Relaxed structures: bilayer Nb3TeCl7

The layers stand free in vacuum.

One layer alone (7 Cl, 3 Nb and 1 Te atoms), relaxed in r2SCAN+rVV10:
11
Lattice="6.8956 0 0 -3.4478 5.9717 0 0 0 25.92" pbc="T T F"
Cl 0 2.004 14.425
Cl -1.712 4.97 14.425
Cl 1.712 4.97 14.425
Cl 3.448 1.991 14.631
Nb -1.446 3.147 16.001
Nb 1.446 3.147 16.001
Nb 0 5.65 16.001
Cl 1.721 0.993 17.281
Cl 5.175 0.993 17.281
Cl 3.448 3.985 17.281
Te 0 3.981 18.134
